Relaxed structures: FeZn6

Biaxial strain was applied to FeZn6 in the (111) plane. Positive strain is tensile. The atoms and the rest of the lattice relaxed, so that the only stress is the imposed one.

FeZn6 (Fm-3m), spin-polarized, relaxed in LDA (GPAW):
{"group": "Fm-3m", "cell": {"a": 7.205}, "sites": [["Fe", "4a", 0, 0, 0], ["Zn", "24d", 0, 0.25, 0.25]]}

FeZn6 (Fm-3m), spin-polarized, relaxed in r2SCAN (VASP):
{"group": "Fm-3m", "cell": {"a": 7.4}, "sites": [["Fe", "4a", 0, 0, 0], ["Zn", "24d", 0, 0.25, 0.25]]}

FeZn6 (Fm-3m), +1% biaxial strain in the (111) plane, spin-polarized, relaxed in PBEsol (VASP):
{"group": "R-3m", "cell": {"a": 5.233, "c": 12.621}, "sites": [["Fe", "3a", 0, 0, 0], ["Zn", "9d", 0, 0.5, 0.5], ["Zn", "9e", 0, 0.5, 0]]}

FeZn6 (Fm-3m), +1% biaxial strain in the (111) plane, spin-polarized, relaxed in r2SCAN (VASP):
{"group": "R-3m", "cell": {"a": 5.285, "c": 12.736}, "sites": [["Fe", "3a", 0, 0, 0], ["Zn", "9d", 0, 0.5, 0.5], ["Zn", "9e", 0, 0.5, 0]]}

FeZn6 (Fm-3m), +2% biaxial strain in the (111) plane, spin-polarized, relaxed in PBEsol (VASP):
{"group": "R-3m", "cell": {"a": 5.285, "c": 12.549}, "sites": [["Fe", "3a", 0, 0, 0], ["Zn", "9d", 0, 0.5, 0.5], ["Zn", "9e", 0, 0.5, 0]]}

FeZn6 (Fm-3m), +2% biaxial strain in the (111) plane, spin-polarized, relaxed in r2SCAN (VASP):
{"group": "R-3m", "cell": {"a": 5.337, "c": 12.656}, "sites": [["Fe", "3a", 0, 0, 0], ["Zn", "9d", 0, 0.5, 0.5], ["Zn", "9e", 0, 0.5, 0]]}

FeZn6 (Fm-3m), +3% biaxial strain in the (111) plane, spin-polarized, relaxed in PBEsol (VASP):
{"group": "R-3m", "cell": {"a": 5.337, "c": 12.475}, "sites": [["Fe", "3a", 0, 0, 0], ["Zn", "9d", 0, 0.5, 0.5], ["Zn", "9e", 0, 0.5, 0]]}

FeZn6 (Fm-3m), +3% biaxial strain in the (111) plane, spin-polarized, relaxed in LDA (GPAW):
{"group": "R-3m", "cell": {"a": 5.248, "c": 12.267}, "sites": [["Fe", "3a", 0, 0, 0], ["Zn", "9d", 0, 0.5, 0.5], ["Zn", "9e", 0, 0.5, 0]]}

FeZn6 (Fm-3m), +3% biaxial strain in the (111) plane, spin-polarized, relaxed in r2SCAN (VASP):
{"group": "R-3m", "cell": {"a": 5.389, "c": 12.581}, "sites": [["Fe", "3a", 0, 0, 0], ["Zn", "9d", 0, 0.5, 0.5], ["Zn", "9e", 0, 0.5, 0]]}

FeZn6 (Fm-3m), +3% biaxial strain in the (111) plane, other dimensions held, spin-polarized, relaxed in PBEsol (VASP):
{"group": "R-3m", "cell": {"a": 5.337, "c": 12.691}, "sites": [["Fe", "3a", 0, 0, 0], ["Zn", "9d", 0, 0.5, 0.5], ["Zn", "9e", 0, 0.5, 0]]}

FeZn6 (Fm-3m), +3% biaxial strain in the (111) plane, other dimensions held, spin-polarized, relaxed in r2SCAN (VASP):
{"group": "R-3m", "cell": {"a": 5.389, "c": 12.816}, "sites": [["Fe", "3a", 0, 0, 0], ["Zn", "9d", 0, 0.5, 0.5], ["Zn", "9e", 0, 0.5, 0]]}
